Relaxed structures from a DFT study of Sr in place of Hf paired with a vacancy of O at the 180° domain wall on (010) in polar orthorhombic (Pca21) HfO2

They can include metastable forms and reference structures, such as a clean host or a free molecule. Learned potentials proposed many of the starting structures, and made any amorphous part.

The defect with the wall at one place (Hf55O111Sr), relaxed in r2SCAN+rVV10:
167
Lattice="5.0433 5.2312 0 -5.0433 5.2312 0 0.0001 0.0002 35.0619" pbc="T T T"
O 1.209 1.268 0.259
O -1.316 1.395 0.263
O 1.209 6.5 0.258
O -1.315 6.627 0.262
Hf -0.008 2.816 1.169
Hf -2.53 5.069 1.165
Hf 2.513 5.069 1.165
Hf -0.009 8.048 1.169
O -3.168 3.293 2.128
O 1.876 3.293 2.128
O -0.65 4.583 2.128
O 4.393 4.583 2.129
O -0.627 1.961 2.907
O -3.152 5.907 2.905
O 1.89 5.907 2.905
O -0.627 7.192 2.907
Hf 0.028 0.183 3.849
Hf 0.028 5.414 3.849
Hf -2.495 7.677 3.845
Hf 2.549 7.677 3.845
O -1.234 3.858 4.795
O -3.758 3.992 4.796
O 1.285 3.993 4.796
O -1.234 9.089 4.795
O 1.292 1.375 5.231
O -1.231 6.473 5.23
O 3.812 6.473 5.23
O 1.293 6.606 5.231
Hf 0.035 2.789 6.16
Hf -2.486 5.05 6.157
Hf 2.557 5.05 6.157
Hf 0.035 8.02 6.16
O -3.132 3.273 7.119
O 1.912 3.273 7.118
O -0.614 4.558 7.12
O -0.614 9.789 7.12
O -0.608 1.942 7.899
O -3.134 5.881 7.899
O 1.909 5.881 7.898
O -0.609 7.173 7.899
Hf 0.036 0.164 8.841
Hf 0.036 5.396 8.841
Hf -2.486 7.649 8.837
Hf 2.557 7.65 8.837
O 1.261 3.843 9.765
O -1.258 3.961 9.769
O 3.784 3.961 9.768
O 1.26 9.074 9.765
O 1.293 1.347 10.229
O -1.231 6.455 10.224
O 3.812 6.455 10.224
O 1.293 6.578 10.227
Hf -0.008 2.769 11.137
Hf -2.529 5.025 11.135
Hf 2.515 5.024 11.131
Hf -0.007 8 11.137
O -1.882 3.249 12.095
O 0.647 4.533 12.097
O -1.881 8.481 12.097
O 0.642 9.766 12.097
O 0.627 1.92 12.877
O -1.89 5.858 12.873
O 3.16 5.86 12.87
O 0.632 7.146 12.87
Hf -0.021 0.139 13.816
Hf -0.016 5.366 13.817
Hf -2.541 7.635 13.815
Hf 2.506 7.623 13.811
O 1.254 3.81 14.778
O -1.267 3.941 14.768
O 3.771 3.957 14.769
O 1.252 9.039 14.761
O -1.277 1.335 15.208
O -3.795 6.419 15.196
O 1.252 6.413 15.184
O -1.274 6.567 15.188
Hf -0.005 2.734 16.143
Hf -2.532 4.997 16.109
Hf 2.516 5.015 16.149
Hf -0.005 7.97 16.122
O -1.847 3.249 17.123
O 0.679 4.489 17.113
O -1.846 8.476 17.104
O 0.68 9.726 17.109
O -1.837 5.854 17.816
O 0.697 7.106 17.807
O 0.649 1.874 17.866
O 3.199 5.846 17.898
Hf 0.016 0.077 18.829
Hf -0.031 5.37 18.784
Hf -2.507 7.576 18.792
Hf 2.531 7.616 18.83
O 1.286 3.785 19.742
O -1.253 3.933 19.803
O 1.249 8.983 19.763
O -1.259 9.124 19.772
O -3.738 6.323 20.147
O 1.252 6.397 20.116
O -1.232 6.601 20.156
O 3.779 6.487 20.345
Hf 2.432 4.932 20.996
Hf 0.056 2.721 21.175
Hf -2.431 5.009 21.203
Hf 0.064 7.967 21.201
O 0.763 4.494 22.113
O -3.936 4.197 22.214
O -1.579 3.18 22.308
O 3.452 3.661 22.318
O 1.014 1.923 22.66
O -1.635 6.078 22.747
O 1.028 6.926 22.734
Sr -0.14 0.162 23.734
Hf -0.012 5.412 23.871
Hf -2.558 7.729 23.95
Hf 2.349 7.926 23.98
O 1.112 3.89 24.791
O -1.387 4.164 24.884
O 3.567 3.993 25.014
O 1.157 9.078 25.032
O -1.465 1.554 25.165
O 1.143 6.509 25.233
O -1.3 6.656 25.217
O 1.251 1.424 25.358
Hf -0.118 2.831 26.22
Hf 2.395 5.136 26.252
Hf -2.646 5.166 26.267
Hf -0.155 8.072 26.303
O -1.92 3.386 27.245
O 0.592 4.594 27.199
O 3.112 3.383 27.317
O 0.586 9.848 27.265
O 3.135 5.999 27.922
O 0.57 2.003 27.974
O -1.904 5.999 27.95
O 0.614 7.197 27.958
Hf -0.104 0.235 28.94
Hf -0.092 5.447 28.925
Hf 2.435 7.742 28.921
Hf -2.632 7.728 28.957
O 1.161 3.902 29.894
O -1.353 4.056 29.897
O 3.688 4.061 29.913
O 1.168 9.124 29.894
O 1.156 1.277 30.326
O -1.37 1.44 30.307
O 1.16 6.507 30.306
O -1.358 6.657 30.311
Hf -0.101 2.834 31.261
Hf -2.619 5.098 31.256
Hf 2.421 5.107 31.258
Hf -0.095 8.062 31.254
O -1.958 3.323 32.218
O 3.081 3.321 32.217
O 0.565 4.599 32.22
O 0.57 9.827 32.222
O 0.572 1.988 32.993
O -1.944 5.928 32.992
O 3.104 5.93 32.99
O 0.578 7.216 32.988
Hf -0.065 0.211 33.938
Hf -0.067 5.444 33.939
Hf -2.588 7.696 33.933
Hf 2.456 7.695 33.936
O -1.284 3.889 34.86
O -3.807 4.007 34.865
O 1.235 4.009 34.864
O -1.284 9.12 34.86

The defect with the wall at one place (Hf55O111Sr), relaxed in r2SCAN+rVV10:
167
Lattice="5.0433 5.2312 0 -5.0433 5.2312 0 0.0001 0.0002 35.0619" pbc="T T T"
O -1.228 1.371 0.211
O -3.75 6.481 0.213
O 1.293 6.481 0.212
O -1.228 6.602 0.213
Hf 0.069 2.798 1.123
Hf -2.453 5.056 1.125
Hf 2.59 5.055 1.122
Hf 0.069 8.03 1.122
O -3.105 3.286 2.081
O 1.939 3.287 2.084
O -0.583 4.568 2.085
O -0.583 9.802 2.079
O -0.575 1.957 2.855
O -3.092 5.896 2.86
O 1.941 5.904 2.853
O -0.577 7.192 2.859
Hf 0.072 0.176 3.802
Hf 0.074 5.419 3.798
Hf -2.448 7.68 3.805
Hf 2.596 7.672 3.799
O -1.196 3.859 4.765
O -3.721 3.992 4.76
O 1.324 4.016 4.751
O -1.202 9.087 4.753
O 1.324 1.39 5.17
O -1.192 6.464 5.189
O 3.845 6.463 5.161
O 1.328 6.628 5.182
Hf 0.059 2.791 6.107
Hf -2.462 5.054 6.108
Hf 2.569 5.083 6.129
Hf 0.053 8.016 6.131
O -3.18 3.327 7.135
O 1.89 3.316 7.077
O -0.657 9.774 7.079
O -0.66 4.534 7.158
O -0.667 1.949 7.774
O -3.148 5.938 7.789
O 1.86 5.935 7.858
O -0.61 7.167 7.859
Hf 0.081 0.171 8.74
Hf 0.047 5.389 8.836
Hf -2.484 7.678 8.767
Hf 2.583 7.694 8.83
O 1.35 3.961 9.735
O -3.723 4.034 9.818
O -1.194 9.093 9.775
O -1.196 3.823 9.96
O 3.82 6.386 10.002
O 1.21 1.469 10.053
O -1.288 6.399 10.16
O 1.298 6.646 10.263
Hf 2.613 5.059 11.023
Hf -2.573 5.114 11.21
Hf -0.062 7.968 11.189
Hf 0.044 2.732 11.259
O 1.05 4.337 12.196
O 3.592 3.883 12.335
O 1.356 8.81 12.344
O -1.373 1.601 12.407
O -3.388 6.693 12.451
O -1.361 4.258 12.597
O -0.575 6.791 12.752
Sr -4.954 5.311 13.733
Hf -2.312 2.724 13.883
Hf 0.125 5.185 13.864
Hf -2.193 7.645 13.936
O 1.579 4.02 14.816
O 1.385 6.633 14.809
O -0.94 3.79 14.956
O -3.463 4.012 15.022
O -1.031 8.882 15.056
O -1.066 6.361 15.208
O -1.202 1.38 15.333
O -3.501 6.673 15.277
Hf 2.821 5.035 16.225
Hf 0.318 7.926 16.236
Hf 0.248 2.709 16.284
Hf -2.317 5.097 16.309
O -0.464 9.761 17.244
O -3.018 3.313 17.299
O 2.013 3.337 17.278
O -0.502 4.51 17.25
O 1.947 5.979 17.815
O -0.549 7.13 17.904
O -0.492 1.903 17.988
O -3.052 5.934 17.974
Hf -2.313 2.435 18.941
Hf 0.195 5.394 18.903
Hf -2.331 7.681 18.932
Hf -4.849 5.379 18.95
O -1.068 3.835 19.895
O -3.586 3.998 19.909
O 1.455 4.012 19.891
O -1.065 9.06 19.895
O -1.065 1.21 20.32
O -1.055 6.451 20.294
O -3.583 6.614 20.322
O 1.466 6.606 20.274
Hf 0.193 2.782 21.253
Hf 2.712 5.046 21.26
Hf -2.322 5.057 21.254
Hf 0.2 8.005 21.252
O -2.989 3.274 22.212
O 2.047 3.277 22.215
O -0.47 4.554 22.215
O -0.473 9.775 22.215
O -0.488 1.944 22.983
O -3.007 5.883 22.989
O 2.026 5.892 22.979
O -0.492 7.174 22.981
Hf 0.153 0.174 23.93
Hf 0.151 5.407 23.934
Hf -2.37 7.657 23.933
Hf 2.675 7.66 23.933
O -3.674 3.856 24.854
O 1.369 3.857 24.854
O -1.153 3.978 24.854
O -1.153 9.208 24.854
O -1.123 1.238 25.314
O -1.123 6.47 25.316
O -3.645 6.597 25.316
O 1.398 6.597 25.314
Hf 0.091 2.792 26.221
Hf -2.432 5.044 26.223
Hf 2.613 5.044 26.222
Hf 0.091 8.024 26.222
O -1.794 3.273 27.181
O -4.316 4.565 27.181
O 0.727 4.565 27.18
O -1.794 8.505 27.181
O 0.707 1.947 27.959
O -1.816 5.893 27.959
O 3.228 5.894 27.958
O 0.707 7.178 27.958
Hf 0.049 0.174 28.901
Hf 0.049 5.405 28.9
Hf -2.473 7.668 28.901
Hf 2.57 7.668 28.901
O 1.309 3.854 29.846
O -1.213 3.989 29.846
O 3.83 3.989 29.846
O 1.309 9.086 29.846
O -1.217 1.372 30.282
O -3.739 6.472 30.282
O 1.305 6.471 30.282
O -1.217 6.603 30.282
Hf 0.037 2.793 31.21
Hf -2.485 5.053 31.211
Hf 2.558 5.053 31.211
Hf 0.037 8.024 31.21
O -1.841 3.28 32.169
O -4.364 4.568 32.168
O 0.68 4.567 32.168
O -1.841 8.51 32.168
O 0.677 1.955 32.949
O -1.845 5.894 32.949
O 3.198 5.894 32.948
O 0.677 7.186 32.948
Hf 0.029 0.182 33.889
Hf 0.029 5.413 33.889
Hf -2.492 7.668 33.889
Hf 2.551 7.669 33.89
O -1.197 3.867 34.816
O -3.719 3.985 34.814
O 1.325 3.985 34.815
O -1.198 9.098 34.814

The defect with the wall at one place (Hf55O111Sr), relaxed in r2SCAN+rVV10:
167
Lattice="5.0433 5.2312 0 -5.0433 5.2312 0 0.0001 0.0002 35.0619" pbc="T T T"
O -1.295 1.372 0.242
O -3.815 6.477 0.238
O 1.228 6.477 0.238
O -1.295 6.603 0.242
Hf 0.011 2.793 1.149
Hf -2.51 5.046 1.144
Hf 2.534 5.046 1.145
Hf 0.011 8.025 1.149
O -3.148 3.27 2.107
O 1.896 3.27 2.107
O -0.63 4.56 2.108
O -0.63 9.791 2.108
O -0.607 1.939 2.886
O -3.133 5.883 2.885
O 1.911 5.884 2.885
O -0.607 7.169 2.886
Hf 0.048 0.16 3.829
Hf 0.047 5.392 3.829
Hf -2.475 7.654 3.825
Hf 2.568 7.655 3.825
O -1.215 3.836 4.775
O -3.738 3.97 4.776
O 1.304 3.969 4.775
O -1.215 9.066 4.774
O -1.212 6.45 5.21
O 3.832 6.451 5.21
O -3.731 6.584 5.21
O 1.312 6.583 5.209
Hf 0.054 2.767 6.139
Hf -2.467 5.029 6.138
Hf 2.577 5.026 6.133
Hf 0.055 7.997 6.141
O -3.11 3.249 7.096
O 1.929 3.251 7.099
O -0.595 4.535 7.1
O -0.593 9.768 7.098
O -0.591 1.919 7.88
O -3.116 5.859 7.88
O 1.93 5.857 7.872
O -0.588 7.152 7.879
Hf 0.05 0.145 8.82
Hf 0.06 5.37 8.821
Hf -2.467 7.631 8.818
Hf 2.577 7.622 8.813
O -1.238 3.932 9.747
O 3.799 3.948 9.746
O 1.279 9.052 9.736
O 1.283 3.824 9.752
O -1.212 6.429 10.197
O 3.83 6.435 10.216
O -3.732 6.557 10.21
O 1.314 6.554 10.198
Hf 0.012 2.744 11.127
Hf -2.514 4.992 11.092
Hf 2.535 5.007 11.133
Hf 0.013 7.979 11.105
O -1.865 3.23 12.085
O 0.664 4.511 12.076
O -1.863 8.457 12.066
O 0.663 9.747 12.072
O -1.86 5.837 12.822
O 0.669 7.125 12.814
O 0.624 1.891 12.871
O 3.176 5.832 12.9
Hf 0.017 0.084 13.814
Hf -0.03 5.376 13.769
Hf -2.508 7.573 13.777
Hf 2.532 7.616 13.813
O 1.287 3.793 14.717
O 1.254 8.994 14.735
O -1.257 9.117 14.747
O -1.251 3.926 14.778
O -3.736 6.332 15.135
O 1.257 6.407 15.106
O -1.231 6.597 15.145
O 3.784 6.481 15.33
Hf 2.435 4.932 15.973
Hf 0.057 2.724 16.155
Hf -2.427 5.006 16.183
Hf 0.066 7.974 16.177
O 0.757 4.503 17.087
O -3.944 4.208 17.183
O -1.588 3.18 17.282
O 3.447 3.662 17.296
O 1.004 1.936 17.65
O -1.649 6.072 17.738
O 1.01 6.941 17.724
Sr -0.137 0.161 18.715
Hf -0.013 5.415 18.852
Hf -2.557 7.728 18.932
Hf 2.352 7.923 18.964
O 1.114 3.893 19.771
O -1.384 4.161 19.865
O 3.57 3.991 19.995
O 1.16 9.078 20.013
O -1.463 1.553 20.146
O 1.147 6.508 20.216
O -1.297 6.655 20.202
O 1.254 1.424 20.34
Hf -0.114 2.831 21.201
Hf 2.398 5.135 21.233
Hf -2.642 5.166 21.249
Hf -0.151 8.071 21.285
O -1.915 3.387 22.228
O 0.597 4.592 22.183
O 0.592 9.845 22.248
O 3.118 3.385 22.302
O -1.901 5.999 22.931
O 3.138 5.999 22.902
O 0.617 7.195 22.939
O 0.573 2.002 22.954
Hf -0.105 0.233 23.921
Hf -0.091 5.445 23.907
Hf -2.632 7.729 23.938
Hf 2.436 7.742 23.902
O 1.161 3.897 24.882
O -1.353 4.06 24.884
O 3.688 4.065 24.901
O 1.168 9.118 24.882
O 1.157 1.269 25.303
O -1.37 1.447 25.285
O 1.161 6.499 25.284
O -1.357 6.663 25.29
Hf -0.097 2.829 26.246
Hf -2.615 5.101 26.241
Hf 2.424 5.11 26.243
Hf -0.091 8.059 26.239
O -1.93 3.339 27.223
O 3.11 3.336 27.222
O 0.593 4.582 27.225
O 0.597 9.81 27.226
O 0.592 1.968 27.956
O -1.925 5.945 27.955
O 3.123 5.948 27.954
O 0.598 7.196 27.951
Hf -0.079 0.203 28.922
Hf -0.081 5.435 28.923
Hf -2.601 7.704 28.917
Hf 2.442 7.703 28.92
O 1.186 3.876 29.875
O -1.333 4.021 29.876
O 3.71 4.022 29.876
O 1.187 9.105 29.876
O 1.182 1.258 30.299
O -1.342 1.404 30.3
O 1.182 6.49 30.298
O -1.341 6.636 30.299
Hf -0.075 2.809 31.238
Hf -2.598 5.076 31.235
Hf 2.445 5.076 31.235
Hf -0.076 8.041 31.239
O -1.94 3.3 32.197
O 3.103 3.3 32.197
O 0.586 4.578 32.198
O 0.586 9.809 32.199
O 0.593 1.965 32.973
O -1.924 5.904 32.972
O 3.118 5.904 32.972
O 0.594 7.196 32.973
Hf -0.046 0.189 33.919
Hf -0.046 5.42 33.919
Hf -2.568 7.672 33.914
Hf 2.476 7.672 33.914
O -1.264 3.866 34.84
O -3.788 3.985 34.843
O 1.256 3.985 34.843
O -1.264 9.097 34.84

The defect with the wall at one place (Hf55O111Sr), relaxed in r2SCAN+rVV10:
167
Lattice="5.0433 5.2312 0 -5.0433 5.2312 0 0.0001 0.0002 35.0619" pbc="T T T"
O -1.294 1.368 0.242
O -3.813 6.473 0.238
O 1.23 6.473 0.238
O -1.294 6.599 0.242
Hf 0.013 2.789 1.148
Hf -2.508 5.042 1.143
Hf 2.535 5.042 1.144
Hf 0.013 8.021 1.148
O -3.148 3.267 2.107
O 1.896 3.267 2.107
O -0.63 4.555 2.108
O -0.63 9.786 2.108
O -0.606 1.933 2.884
O -3.131 5.88 2.882
O 1.912 5.88 2.883
O -0.605 7.165 2.884
Hf 0.051 0.155 3.827
Hf 0.051 5.386 3.827
Hf -2.471 7.65 3.822
Hf 2.571 7.65 3.822
O -1.211 3.827 4.777
O -3.735 3.969 4.779
O 1.308 3.968 4.778
O -1.212 9.058 4.778
O -1.209 6.439 5.204
O 3.835 6.44 5.204
O -3.728 6.586 5.204
O 1.315 6.584 5.206
Hf 0.053 2.759 6.139
Hf -2.466 5.026 6.137
Hf 2.578 5.026 6.135
Hf 0.055 7.989 6.141
O -3.133 3.259 7.117
O 1.905 3.262 7.118
O -0.617 4.515 7.118
O -0.617 9.746 7.118
O -0.606 1.895 7.858
O -3.131 5.873 7.855
O 1.919 5.869 7.86
O -0.602 7.128 7.858
Hf 0.07 0.135 8.817
Hf 0.077 5.356 8.819
Hf -2.452 7.631 8.814
Hf 2.595 7.628 8.816
O -1.181 3.796 9.771
O -3.71 3.949 9.761
O 1.33 3.946 9.779
O -1.189 9.039 9.77
O -1.183 6.416 10.187
O 3.863 6.421 10.21
O -3.704 6.562 10.193
O 1.341 6.557 10.199
Hf 0.083 2.732 11.149
Hf -2.438 4.999 11.113
Hf 2.608 5 11.142
Hf 0.083 7.978 11.117
O -3.073 3.206 12.072
O 1.951 3.225 12.087
O -0.58 4.497 12.1
O -0.56 9.739 12.103
O -3.102 5.822 12.84
O -0.587 7.106 12.823
O -0.555 1.895 12.922
O 1.964 5.83 12.887
Hf 0.092 0.104 13.848
Hf 0.05 5.384 13.799
Hf -2.441 7.562 13.789
Hf 2.611 7.631 13.801
O 1.312 3.804 14.711
O 1.302 9.036 14.675
O -1.231 9.111 14.738
O -1.213 3.928 14.77
O -3.688 6.52 15.175
O -1.173 6.46 15.171
O 1.332 6.576 15.159
O 3.86 6.365 15.345
Hf 2.449 4.931 15.967
Hf 0.087 8.011 16.141
Hf 0.059 2.74 16.157
Hf -2.401 4.996 16.178
O 0.701 4.587 17.049
O -4.053 4.327 17.052
O -1.687 3.163 17.233
O 3.377 3.66 17.289
O 0.905 2.034 17.739
O -1.751 6.038 17.797
O 0.876 7.058 17.804
Sr -0.126 0.155 18.728
Hf -0.033 5.439 18.862
Hf -2.567 7.73 18.944
Hf 2.364 7.901 18.998
O 1.122 3.924 19.779
O -1.376 4.14 19.861
O 3.58 3.977 20
O 1.175 9.084 20.01
O -1.454 1.534 20.165
O 1.156 6.511 20.237
O -1.294 6.644 20.226
O 1.259 1.432 20.366
Hf -0.103 2.836 21.209
Hf 2.406 5.126 21.239
Hf -2.632 5.164 21.255
Hf -0.143 8.07 21.289
O -1.915 3.381 22.228
O -4.45 4.615 22.247
O 0.599 4.59 22.193
O 3.121 3.377 22.306
O -1.905 5.99 22.945
O 3.135 5.993 22.914
O 0.614 7.196 22.95
O 0.57 2.004 22.966
Hf -0.101 0.231 23.925
Hf -0.087 5.445 23.916
Hf -2.629 7.725 23.946
Hf 2.44 7.738 23.907
O 1.165 3.896 24.888
O -1.348 4.055 24.888
O 3.692 4.061 24.905
O 1.172 9.117 24.884
O 1.161 1.267 25.31
O -1.365 1.442 25.292
O 1.166 6.499 25.291
O -1.353 6.659 25.298
Hf -2.611 5.097 26.245
Hf 2.429 5.107 26.247
Hf -0.086 8.057 26.243
Hf -0.093 2.826 26.25
O -1.927 3.335 27.227
O 3.113 3.333 27.226
O 0.595 4.579 27.228
O 0.6 9.808 27.23
O 0.594 1.966 27.961
O -1.923 5.941 27.96
O 3.125 5.944 27.959
O 0.599 7.194 27.956
Hf -0.076 0.2 28.926
Hf -0.079 5.433 28.926
Hf -2.598 7.7 28.92
Hf 2.445 7.699 28.923
O 1.189 3.873 29.877
O -1.33 4.018 29.878
O 3.713 4.018 29.878
O 1.189 9.102 29.878
O 1.185 1.255 30.302
O -1.339 1.401 30.303
O 1.185 6.487 30.301
O -1.338 6.633 30.302
Hf -0.073 2.806 31.24
Hf -2.595 5.073 31.236
Hf 2.448 5.072 31.236
Hf -0.073 8.037 31.24
O -1.938 3.296 32.198
O 3.105 3.296 32.198
O 0.587 4.575 32.199
O 0.588 9.806 32.2
O 0.595 1.962 32.974
O -1.923 5.9 32.973
O 3.12 5.9 32.974
O 0.595 7.193 32.974
Hf -0.045 0.185 33.919
Hf -0.045 5.416 33.919
Hf -2.566 7.668 33.915
Hf 2.477 7.668 33.915
O -1.262 3.861 34.839
O -3.786 3.982 34.843
O 1.257 3.982 34.843
O -1.262 9.093 34.839

The defect with the wall at one place (Hf55O111Sr), relaxed in r2SCAN+rVV10:
167
Lattice="5.0433 5.2312 0 -5.0433 5.2312 0 0.0001 0.0002 35.0619" pbc="T T T"
O -1.227 1.375 0.244
O -3.747 6.483 0.241
O 1.297 6.483 0.241
O -1.227 6.607 0.243
Hf -2.445 5.052 1.15
Hf 0.077 2.799 1.153
Hf 2.598 5.052 1.15
Hf 0.077 8.03 1.153
O -3.086 3.277 2.105
O 1.957 3.277 2.105
O -0.567 4.567 2.106
O -0.567 9.799 2.105
O -0.551 1.948 2.883
O -3.076 5.891 2.882
O 1.968 5.891 2.882
O -0.551 7.178 2.883
Hf 0.1 0.17 3.829
Hf 0.1 5.401 3.83
Hf -2.422 7.663 3.826
Hf 2.621 7.664 3.827
O -1.164 3.844 4.773
O -3.687 3.983 4.773
O 1.356 3.983 4.773
O -1.164 9.074 4.772
O -1.164 1.224 5.201
O -1.164 6.455 5.201
O -3.684 6.601 5.201
O 1.359 6.6 5.201
Hf 0.097 2.775 6.14
Hf -2.424 5.043 6.138
Hf 2.62 5.042 6.136
Hf 0.097 8.006 6.14
O -3.096 3.279 7.109
O 1.947 3.28 7.112
O -0.578 4.532 7.113
O -0.577 9.765 7.11
O 1.946 5.893 7.847
O -0.57 1.915 7.85
O -3.095 5.89 7.851
O -0.571 7.149 7.851
Hf 0.101 0.148 8.816
Hf 0.105 5.382 8.815
Hf 2.623 7.646 8.811
Hf -2.421 7.651 8.816
O -1.159 3.822 9.767
O -3.68 3.964 9.759
O 1.362 3.978 9.762
O -1.161 9.054 9.761
O -1.161 1.206 10.179
O -1.158 6.432 10.185
O -3.679 6.579 10.189
O 1.366 6.584 10.191
Hf 0.104 2.757 11.125
Hf -2.415 5.012 11.115
Hf 2.627 5.031 11.137
Hf 0.103 7.989 11.128
O 1.975 3.249 12.07
O -3.085 3.253 12.101
O -0.572 4.513 12.116
O -0.549 9.764 12.072
O -0.56 1.907 12.827
O -3.087 5.849 12.844
O -0.564 7.119 12.833
O 1.943 5.869 12.873
Hf 0.119 0.13 13.792
Hf 0.087 5.372 13.819
Hf -2.444 7.592 13.776
Hf 2.618 7.637 13.827
O -1.204 9.051 14.616
O 1.337 3.886 14.687
O -1.181 3.818 14.785
O -3.701 3.922 14.77
O -1.151 1.195 15.109
O -1.16 6.454 15.178
O -3.678 6.558 15.229
O 1.39 6.52 15.288
Hf 2.677 4.907 15.932
Hf 0.084 2.757 16.145
Hf -2.413 5.039 16.159
Hf 0.085 7.995 16.17
O -0.708 9.697 16.905
O -0.541 4.571 17.063
O -3.189 3.344 17.213
O 1.869 3.426 17.185
O -0.786 1.968 17.736
O -2.744 5.969 17.89
O -0.477 7.224 17.929
Sr -4.859 5.281 18.847
Hf -2.342 2.552 18.911
Hf -0.101 5.368 18.853
Hf -2.44 7.714 18.927
O 1.708 6.094 19.289
O 1.15 3.778 19.777
O -1.303 4.056 19.88
O 3.685 3.926 19.958
O 1.35 8.746 20.162
O -1.021 6.509 20.344
O -3.548 6.649 20.409
O -1.268 1.452 20.452
Hf 2.518 5.124 21.162
Hf 0.057 2.789 21.26
Hf -2.512 5.064 21.312
Hf -0.143 8.103 21.38
O 0.698 4.678 22.122
O -1.722 3.418 22.337
O 3.156 3.431 22.308
O -4.376 4.649 22.25
O 0.773 7.174 22.891
O 0.692 2.01 23.02
O -1.8 6.019 22.957
O 3.203 5.959 22.96
Hf 0.014 5.425 23.905
Hf 2.557 7.708 23.929
Hf -0.021 0.235 23.953
Hf -2.531 7.717 23.988
O 1.258 3.902 24.888
O 3.788 4.048 24.918
O -1.243 4.059 24.921
O 1.266 9.112 24.879
O -1.261 1.434 25.326
O -3.778 6.509 25.337
O 1.254 6.495 25.285
O -1.245 6.653 25.305
Hf 0.002 2.836 26.272
Hf -2.515 5.092 26.259
Hf 2.517 5.105 26.262
Hf 0.012 8.054 26.254
O -1.841 3.33 27.241
O 3.196 3.328 27.229
O -4.357 4.578 27.233
O 0.688 4.582 27.24
O 0.675 1.968 27.979
O -1.836 5.943 27.967
O 3.207 5.941 27.971
O 0.689 7.191 27.963
Hf 0.008 0.199 28.936
Hf 0.006 5.435 28.941
Hf -2.515 7.702 28.932
Hf 2.53 7.699 28.94
O 1.27 3.875 29.884
O -1.25 4.02 29.884
O 3.792 4.019 29.882
O 1.269 9.104 29.883
O -1.255 1.399 30.312
O -3.775 6.49 30.311
O 1.267 6.491 30.31
O -1.255 6.633 30.309
Hf 0.006 2.81 31.249
Hf -2.518 5.075 31.247
Hf 2.526 5.074 31.246
Hf 0.004 8.043 31.25
O -1.866 3.297 32.201
O 3.178 3.297 32.201
O -4.384 4.582 32.202
O 0.659 4.582 32.202
O 0.665 1.967 32.979
O -1.853 5.907 32.978
O 3.189 5.906 32.979
O 0.665 7.198 32.979
Hf 0.024 0.191 33.926
Hf 0.024 5.422 33.926
Hf -2.497 7.675 33.923
Hf 2.546 7.675 33.923
O -1.195 3.869 34.84
O -3.719 3.991 34.843
O 1.325 3.991 34.844
O -1.195 9.1 34.841
